Relaxed structures: In0.875Ga0.125As/In0.75Al0.25P on In0.625Al0.375As(001)

Each layer is strained to the substrate's lattice, and an alloy is one quasirandom cell.

A superlattice of the two layers (Al5As24Ga3In40P24), relaxed in r2SCAN:
96
Lattice="8.3835 0 0 0 8.3835 0 0 0 35.2439" pbc="T T T"
In 0.01 8.381 0.741
In 0.009 4.191 0.803
Ga 4.178 4.193 0.799
In 4.178 8.382 0.797
As 6.187 4.191 2.232
As 2.078 0.013 2.335
As 6.302 0 2.3
As 2.192 4.179 2.266
In 6.273 2.113 3.829
In 2.108 6.27 3.837
In 6.273 6.27 3.82
In 2.111 2.114 3.888
As 4.22 2.093 5.439
As 8.356 2.104 5.415
As 4.198 6.29 5.393
As 8.376 6.278 5.372
In 4.22 4.214 6.965
In 8.355 4.212 6.96
In 4.218 8.361 6.97
In 8.354 8.361 6.965
As 2.104 0.001 8.488
As 2.094 4.192 8.467
As 6.29 4.291 8.569
As 6.276 8.281 8.589
In 2.118 2.109 10.028
In 6.274 2.106 10.027
In 2.113 6.276 10.026
Ga 6.276 6.273 10.034
As 8.288 6.301 11.45
As 0.004 2.078 11.543
As 4.291 6.201 11.519
As 4.198 2.188 11.614
Ga 4.221 4.216 13.007
In 8.368 4.214 13.02
In 4.216 8.363 13.034
In 8.361 8.356 13.076
As 2.204 4.221 14.432
As 6.191 4.196 14.483
As 6.267 -0.001 14.636
As 2.117 8.365 14.583
In 2.141 2.149 16.052
In 6.247 2.147 16.116
In 2.141 6.242 16.097
In 6.246 6.239 16.116
As 0.021 2.121 17.591
As 0.008 6.265 17.602
As 4.173 2.215 17.708
As 4.186 6.171 17.72
In 0.012 0.001 19.134
In 4.183 0.002 19.119
In 0.011 4.192 19.179
Al 4.184 4.193 19.169
P 2.217 4.203 20.53
P 6.17 4.193 20.5
P 6.274 0 20.56
P 2.113 8.372 20.591
In 2.161 2.108 21.999
In 6.225 2.108 21.985
In 2.162 6.275 22.048
In 6.228 6.276 21.994
P 8.38 2.105 23.335
P 8.364 6.281 23.382
P 4.197 2.094 23.552
P 4.223 6.289 23.595
Al 4.211 0.021 24.812
In 8.356 0.022 24.796
Al 4.212 4.171 24.805
In 8.356 4.172 24.793
P 2.206 0.001 26.096
P 2.196 4.191 26.071
P 6.168 0.104 26.192
P 6.181 4.087 26.168
In 2.151 2.108 27.533
Al 6.232 2.109 27.532
In 2.156 6.275 27.532
In 6.231 6.276 27.531
P 8.278 2.083 28.799
P 0 6.302 28.893
P 4.299 2.193 28.959
P 4.195 6.192 29.056
In 4.212 0.024 30.35
In 8.358 0.025 30.336
Al 4.213 4.171 30.325
In 8.36 4.169 30.28
P 2.191 4.165 31.613
P 6.19 4.188 31.667
P 2.102 0.017 31.765
P 6.277 0.001 31.82
In 2.132 6.234 33.132
In 2.132 2.143 33.174
In 6.248 2.145 33.196
In 6.25 6.236 33.193
P 0.006 2.122 34.573
P 0.017 6.258 34.562
P 4.182 2.204 34.701
P 4.172 6.178 34.689
